Relaxed crystal structures

Ti3O(PO4)3 (P21/m), relaxed in r2SCAN+U:
{"group": "P2_1/m", "cell": {"a": 7.674, "b": 6.349, "c": 10.287, "beta": 97.98}, "sites": [["Ti", "2a", 0, 0, 0], ["Ti", "2e", 0.2103, 0.25, 0.5568], ["Ti", "2e", 0.6464, 0.25, 0.8139], ["P", "2e", 0.2635, 0.25, 0.2311], ["P", "2e", 0.3002, 0.25, 0.8749], ["P", "2e", 0.7837, 0.25, 0.5196], ["O", "2e", 0.0909, 0.25, 0.1315], ["O", "2e", 0.2142, 0.25, 0.3731], ["O", "2e", 0.3379, 0.25, 0.7285], ["O", "2e", 0.4913, 0.25, 0.9448], ["O", "2e", 0.6655, 0.25, 0.6248], ["O", "2e", 0.8628, 0.25, 0.9009], ["O", "2e", 0.9818, 0.25, 0.5847], ["O", "4f", 0.1992, 0.0534, 0.903], ["O", "4f", 0.2451, 0.5518, 0.5643], ["O", "4f", 0.3682, 0.0541, 0.2087]]}

NpTi2O6 (C2/m), relaxed in r2SCAN+U:
{"group": "C2/m", "cell": {"a": 9.855, "b": 3.76, "c": 6.9, "beta": 118.99}, "sites": [["Np", "2a", 0, 0, 0], ["Ti", "4i", 0.1773, 0, 0.6112], ["O", "4i", 0.0224, 0, 0.6923], ["O", "4i", 0.2781, 0, 0.4028], ["O", "4i", 0.3487, 0, 0.8977]]}

Fe9Ti3O16 (P-1), relaxed in r2SCAN+U:
{"group": "P-1", "cell": {"a": 5.982, "b": 10.426, "c": 10.468, "alpha": 98.46, "beta": 90.24, "gamma": 106.33}, "sites": [["Fe", "1a", 0, 0, 0], ["Fe", "1b", 0, 0, 0.5], ["Fe", "1d", 0.5, 0, 0], ["Fe", "1h", 0.5, 0.5, 0.5], ["Fe", "2i", 0.1008, 0.694, 0.5362], ["Fe", "2i", 0.1471, 0.8101, 0.2204], ["Fe", "2i", 0.2464, 0.4956, 0.7458], ["Fe", "2i", 0.2487, 0.503, 0.2546], ["Fe", "2i", 0.2462, 0.9941, 0.7513], ["Fe", "2i", 0.3539, 0.1996, 0.285], ["Fe", "2i", 0.403, 0.298, 0.973], ["Ti", "1c", 0, 0.5, 0], ["Ti", "1f", 0.5, 0, 0.5], ["Ti", "2i", 0.1247, 0.754, 0.8781], ["Ti", "2i", 0.3746, 0.2559, 0.632], ["O", "2i", 0.0522, 0.6064, 0.1756], ["O", "2i", 0.0654, 0.1408, 0.1866], ["O", "2i", 0.0675, 0.6337, 0.6978], ["O", "2i", 0.0874, 0.1274, 0.6696], ["O", "2i", 0.1583, 0.3783, 0.065], ["O", "2i", 0.1811, 0.8591, 0.0438], ["O", "2i", 0.1933, 0.3614, 0.5587], ["O", "2i", 0.2112, 0.8868, 0.5666], ["O", "2i", 0.2782, 0.6195, 0.935], ["O", "2i", 0.2991, 0.1025, 0.9278], ["O", "2i", 0.3286, 0.1218, 0.4428], ["O", "2i", 0.33, 0.6357, 0.4384], ["O", "2i", 0.4218, 0.8583, 0.817], ["O", "2i", 0.4324, 0.3576, 0.7935], ["O", "2i", 0.447, 0.39, 0.3155], ["O", "2i", 0.4525, 0.8791, 0.3353]]}

Ti2VO5 (C2/c), relaxed in HSE06:
{"group": "C2/c", "cell": {"a": 10.018, "b": 5.119, "c": 7.078, "beta": 110.86}, "sites": [["Ti", "8f", 0.1318, 0.482, 0.2138], ["V", "4a", 0, 0, 0], ["O", "4e", 0, 0.2154, 0.25], ["O", "8f", 0.0846, 0.3558, 0.9426], ["O", "8f", 0.1965, 0.1754, 0.6669]]}

Fe11Ti5O24 (P1), relaxed in r2SCAN+U:
{"group": "P1", "cell": {"a": 7.528, "b": 7.477, "c": 8.811, "alpha": 66.68, "beta": 66.69, "gamma": 85.46}, "sites": [["Fe", "1a", 0, 0, 0], ["Fe", "1a", 0.0015, 0.4959, 1.0003], ["Fe", "1a", 0.0703, 0.0569, 0.2891], ["Fe", "1a", 0.2531, 0.7435, 0.5], ["Fe", "1a", 0.3189, 0.8127, 0.7946], ["Fe", "1a", 0.5054, 0.4927, 0.0048], ["Fe", "1a", 0.4983, 0.9919, 0.0058], ["Fe", "1a", 0.573, 0.5657, 0.2951], ["Fe", "1a", 0.7476, 0.2453, 0.5015], ["Fe", "1a", 0.7559, 0.745, 0.506], ["Fe", "1a", 0.813, 0.3116, 0.7951], ["Ti", "1a", 0.0629, 0.5608, 0.2895], ["Ti", "1a", 0.2505, 0.2519, 0.4981], ["Ti", "1a", 0.3146, 0.3122, 0.7962], ["Ti", "1a", 0.5686, 0.0553, 0.2935], ["Ti", "1a", 0.8154, 0.8105, 0.7956], ["O", "1a", 0.0054, 0.8079, 0.8866], ["O", "1a", 0.0739, 0.2585, 0.3989], ["O", "1a", 0.0882, 0.2417, 0.729], ["O", "1a", 0.0871, 0.2375, 0.0324], ["O", "1a", 0.2222, 0.585, 0.0542], ["O", "1a", 0.2458, 0.5734, 0.7466], ["O", "1a", 0.2546, 0.5498, 0.382], ["O", "1a", 0.3201, 0.004, 0.8914], ["O", "1a", 0.3356, 0.9944, 0.5506], ["O", "1a", 0.3413, 0.9777, 0.2476], ["O", "1a", 0.4654, 0.3394, 0.555], ["O", "1a", 0.4911, 0.314, 0.2547], ["O", "1a", 0.502, 0.3026, 0.8852], ["O", "1a", 0.5737, 0.7559, 0.3938], ["O", "1a", 0.582, 0.7339, 0.747], ["O", "1a", 0.5886, 0.7323, 0.0549], ["O", "1a", 0.7202, 0.0908, 0.0567], ["O", "1a", 0.7413, 0.0647, 0.7572], ["O", "1a", 0.7519, 0.0552, 0.3894], ["O", "1a", 0.8199, 0.5034, 0.8916], ["O", "1a", 0.8311, 0.4782, 0.5516], ["O", "1a", 0.8364, 0.4855, 0.2394], ["O", "1a", 0.9676, 0.8271, 0.5667], ["O", "1a", 0.9879, 0.8092, 0.2546]]}

Ti2VO5 (Cmcm), relaxed in r2SCAN+U:
{"group": "Cmcm", "cell": {"a": 3.768, "b": 9.808, "c": 10.038}, "sites": [["V", "4c", 0, 0.192, 0.25], ["Ti", "8f", 0, 0.135, 0.5634], ["O", "4c", 0, 0.7728, 0.25], ["O", "8f", 0, 0.0463, 0.1134], ["O", "8f", 0, 0.3109, 0.0681]]}

Ti2VO5 (Cm), relaxed in r2SCAN+U:
{"group": "Cm", "cell": {"a": 9.89, "b": 3.754, "c": 10.022, "beta": 90.31}, "sites": [["Ti", "2a", 0, 0, 0], ["Ti", "2a", 0.002, 0, 0.625], ["Ti", "2a", 0.2673, 0, 0.1244], ["Ti", "2a", 0.2716, 0, 0.4971], ["V", "2a", 0.3274, 0, 0.8127], ["V", "2a", 0.9449, 0, 0.3106], ["O", "2a", 0.0878, 0, 0.4502], ["O", "2a", 0.0941, 0, 0.1816], ["O", "2a", 0.1809, 0, 0.6775], ["O", "2a", 0.1933, 0, 0.9468], ["O", "2a", 0.3662, 0, 0.3111], ["O", "2a", 0.4478, 0, 0.6314], ["O", "2a", 0.4483, 0, 0.9925], ["O", "2a", 0.8199, 0, 0.1322], ["O", "2a", 0.8287, 0, 0.493], ["O", "2a", 0.9005, 0, 0.803]]}
